Relaxed structures from a DFT study of Al at the coincidence interface of Cu(111) with bcc Ta(110)

They can include metastable forms and reference structures, such as a clean host or a free molecule. Learned potentials proposed many of the starting structures, and made any amorphous part.

A slab (AlCu97Ta40), relaxed in r2SCAN with the first 24 atoms held:
138
Lattice="7.5846 4.379 0 -2.5282 8.7579 0 0 0 34.55" pbc="T T F"
Ta 2.571 2.145 13.294
Ta 0.338 3.872 13.345
Ta 3.619 4.77 13.299
Ta 6.896 5.652 13.312
Ta 4.634 7.392 13.348
Ta -0.975 8.268 13.334
Ta 3.338 11.817 13.331
Ta 1.357 6.507 13.406
Ta 2.33 9.189 13.396
Ta 5.619 10.016 13.38
Cu 1.108 2.26 15.534
Cu 3.913 2.434 15.518
Cu 2.27 4.449 15.52
Cu 5.094 4.63 15.534
Cu 7.554 4.444 15.601
Cu 3.554 6.615 15.607
Cu 6.22 6.824 15.617
Cu 0.084 9.008 15.596
Cu -1.296 6.775 15.698
Cu 4.904 8.844 15.705
Cu 3.815 10.988 15.722
Cu -0.196 4.642 15.753
Cu 1.112 6.769 15.916
Cu 2.482 8.844 15.901
Ta 0.95 1.716 6.494
Ta 4.236 2.58 6.497
Ta 1.959 4.346 6.498
Ta 5.245 5.211 6.495
Ta -0.32 6.09 6.509
Ta 2.972 6.97 6.508
Ta 6.254 7.842 6.503
Ta 0.695 8.713 6.507
Ta 3.988 9.593 6.51
Ta 4.999 12.221 6.502
Ta 2.593 2.147 8.711
Ta 0.312 3.904 8.725
Ta 3.601 4.777 8.712
Ta 6.89 5.653 8.711
Ta 1.326 6.529 8.743
Ta 4.612 7.405 8.733
Ta -0.944 8.276 8.731
Ta 2.342 9.153 8.742
Ta 5.626 10.03 8.744
Ta 3.355 11.78 8.721
Ta 0.956 1.708 11.03
Ta 4.231 2.58 11.037
Ta 1.962 4.344 11.04
Ta 5.24 5.214 11.033
Ta -0.312 6.077 11.094
Ta 2.966 6.975 11.076
Ta 6.252 7.837 11.064
Ta 0.702 8.706 11.075
Ta 3.981 9.599 11.086
Ta 5.002 12.219 11.054
Cu 3.726 3.843 17.624
Cu -0.077 1.615 17.684
Cu 2.476 1.669 17.66
Cu 1.169 3.798 17.704
Cu 6.256 3.813 17.703
Cu 4.982 6 17.691
Cu -1.31 8.218 17.737
Cu 2.443 5.965 17.789
Cu 3.728 8.139 17.839
Cu 6.231 8.173 17.792
Cu 2.457 10.406 17.786
Cu 5 10.358 17.796
Cu -0.106 5.995 17.875
Cu 1.171 8.216 17.881
Cu 1.205 0.913 19.78
Cu -0.061 3.079 19.808
Cu 2.472 3.101 19.762
Cu 4.986 3.104 19.793
Cu 1.192 5.259 19.849
Cu 3.736 5.271 19.796
Cu 6.262 5.279 19.782
Cu 4.989 7.443 19.848
Cu 3.708 9.648 19.846
Cu 1.181 9.678 19.842
Cu 4.983 11.849 19.807
Cu -1.354 5.255 19.877
Cu 2.447 7.447 19.872
Cu -0.093 7.466 19.877
Cu 1.202 2.37 21.863
Cu 3.72 2.375 21.874
Cu -0.073 4.545 21.905
Cu 2.466 4.551 21.878
Cu 4.994 4.554 21.867
Cu 7.517 4.556 21.865
Cu -1.352 6.737 21.911
Cu 1.182 6.734 21.917
Cu 3.72 6.732 21.9
Cu 6.256 6.737 21.884
Cu -0.083 8.939 21.897
Cu 2.441 8.93 21.904
Cu 4.97 8.92 21.911
Cu 3.715 11.121 21.881
Cu -0.062 1.628 23.942
Cu 2.455 1.636 23.949
Cu 3.725 3.818 23.945
Cu 6.251 3.815 23.942
Cu 4.988 5.998 23.948
Cu 1.201 3.82 23.951
Cu -0.077 6.008 23.97
Cu 2.452 6.002 23.961
Cu -1.342 8.2 23.96
Cu 1.179 8.199 23.965
Cu 3.705 8.196 23.962
Cu 6.252 8.197 23.959
Cu 2.447 10.389 23.951
Cu 4.975 10.388 23.964
Cu 1.196 0.895 26.017
Cu -0.058 3.085 26.017
Cu 2.46 3.084 26.012
Cu 4.984 3.089 26.01
Cu -1.338 5.284 26.029
Cu 1.187 5.273 26.023
Cu 3.713 5.265 26.018
Cu 6.259 5.266 26.013
Cu -0.08 7.468 26.026
Cu 2.436 7.463 26.026
Al 4.98 7.462 26.043
Cu 1.188 9.658 26.018
Cu 3.706 9.664 26.024
Cu 4.982 11.845 26.02
Cu 1.198 2.353 28.061
Cu 3.723 2.359 28.057
Cu -0.079 4.542 28.071
Cu 2.448 4.541 28.062
Cu 7.518 4.547 28.064
Cu 4.983 4.55 28.061
Cu -1.341 6.741 28.071
Cu 1.18 6.729 28.07
Cu 3.708 6.732 28.097
Cu 6.251 6.733 28.093
Cu -0.069 8.925 28.067
Cu 2.452 8.925 28.072
Cu 4.977 8.932 28.099
Cu 3.717 11.124 28.063

A slab (AlCu98Ta40), relaxed in r2SCAN with the first 24 atoms held:
139
Lattice="7.5846 4.379 0 -2.5282 8.7579 0 0 0 34.55" pbc="T T F"
Ta 2.571 2.145 13.294
Ta 0.338 3.872 13.345
Ta 3.619 4.77 13.299
Ta 6.896 5.652 13.312
Ta 4.634 7.392 13.348
Ta -0.975 8.268 13.334
Ta 3.338 11.817 13.331
Ta 1.357 6.507 13.406
Ta 2.33 9.189 13.396
Ta 5.619 10.016 13.38
Cu 1.108 2.26 15.534
Cu 3.913 2.434 15.518
Cu 2.27 4.449 15.52
Cu 5.094 4.63 15.534
Cu 7.554 4.444 15.601
Cu 3.554 6.615 15.607
Cu 6.22 6.824 15.617
Cu 0.084 9.008 15.596
Cu -1.296 6.775 15.698
Cu 4.904 8.844 15.705
Cu 3.815 10.988 15.722
Cu -0.196 4.642 15.753
Cu 1.112 6.769 15.916
Cu 2.482 8.844 15.901
Al 6.891 5.647 4.607
Ta 6.259 7.817 6.432
Ta 4.996 12.237 6.431
Ta 1.07 1.746 6.501
Ta 4.22 2.536 6.48
Ta 1.976 4.381 6.481
Ta 5.126 5.173 6.502
Ta -0.321 6.084 6.479
Ta 2.949 6.99 6.499
Ta 0.719 8.684 6.498
Ta 3.991 9.591 6.48
Ta 2.604 2.144 8.743
Ta 0.307 3.907 8.712
Ta 3.591 4.774 8.744
Ta 6.89 5.649 8.695
Ta 1.32 6.525 8.745
Ta 4.613 7.412 8.727
Ta -0.945 8.263 8.725
Ta 2.348 9.15 8.743
Ta 5.627 10.027 8.711
Ta 3.361 11.769 8.708
Ta 0.951 1.703 11.024
Ta 4.238 2.577 11.037
Ta 1.956 4.343 11.039
Ta 5.245 5.215 11.026
Ta -0.319 6.076 11.082
Ta 2.968 6.976 11.078
Ta 6.254 7.831 11.062
Ta 0.7 8.701 11.076
Ta 3.989 9.598 11.074
Ta 5 12.221 11.052
Cu 3.726 3.844 17.623
Cu -0.076 1.615 17.683
Cu 2.477 1.67 17.66
Cu 1.169 3.799 17.704
Cu 6.256 3.813 17.701
Cu 4.982 6.001 17.69
Cu -1.31 8.218 17.735
Cu 2.443 5.965 17.789
Cu 3.729 8.139 17.84
Cu 6.231 8.173 17.792
Cu 2.458 10.407 17.786
Cu 5.001 10.359 17.796
Cu -0.106 5.995 17.875
Cu 1.171 8.217 17.88
Cu 1.207 0.914 19.777
Cu -0.06 3.08 19.808
Cu 2.473 3.103 19.762
Cu 4.987 3.108 19.793
Cu 1.192 5.26 19.85
Cu 3.735 5.273 19.796
Cu 6.263 5.281 19.781
Cu 1.183 9.68 19.843
Cu 3.709 9.65 19.846
Cu 4.984 11.851 19.805
Cu -1.353 5.257 19.876
Cu 2.447 7.449 19.872
Cu 4.989 7.444 19.851
Cu -0.092 7.467 19.876
Cu 1.206 2.369 21.861
Cu 3.725 2.378 21.874
Cu -0.074 4.544 21.905
Cu 2.466 4.552 21.877
Cu 4.996 4.56 21.867
Cu 7.522 4.559 21.862
Cu -1.351 6.739 21.907
Cu 1.183 6.734 21.916
Cu 3.72 6.733 21.902
Cu 6.258 6.739 21.885
Cu -0.077 8.939 21.894
Cu 2.447 8.931 21.906
Cu 4.972 8.922 21.911
Cu 3.718 11.126 21.88
Cu -0.062 1.63 23.939
Cu 2.461 1.635 23.945
Cu 1.198 3.817 23.948
Cu 3.728 3.823 23.944
Cu 6.254 3.822 23.939
Cu -0.079 6.004 23.967
Cu 2.455 6.003 23.96
Cu 4.99 6.006 23.952
Cu -1.338 8.199 23.954
Cu 1.186 8.196 23.965
Cu 3.713 8.192 23.965
Cu 6.246 8.193 23.961
Cu 2.455 10.39 23.952
Cu 4.977 10.385 23.961
Cu 1.194 0.904 26.006
Cu -0.071 3.091 26.008
Cu 2.459 3.094 26.007
Cu 4.987 3.094 26.006
Cu -1.342 5.279 26.02
Cu 1.189 5.279 26.016
Cu 3.721 5.282 26.012
Cu 6.252 5.282 26.004
Cu -0.077 7.47 26.02
Cu 2.451 7.468 26.02
Cu 4.981 7.469 26.017
Cu 1.191 9.662 26.013
Cu 3.715 9.659 26.017
Cu 4.982 11.85 26.011
Cu 1.193 2.366 28.048
Cu 4.985 4.555 28.049
Cu 7.512 4.556 28.049
Cu 3.72 2.366 28.05
Cu -0.075 4.553 28.056
Cu 2.456 4.554 28.053
Cu -1.34 6.744 28.059
Cu 1.188 6.743 28.061
Cu 3.717 6.743 28.058
Cu 6.248 6.744 28.051
Cu -0.074 8.934 28.055
Cu 2.452 8.933 28.059
Cu 4.98 8.932 28.059
Cu 3.718 11.124 28.053
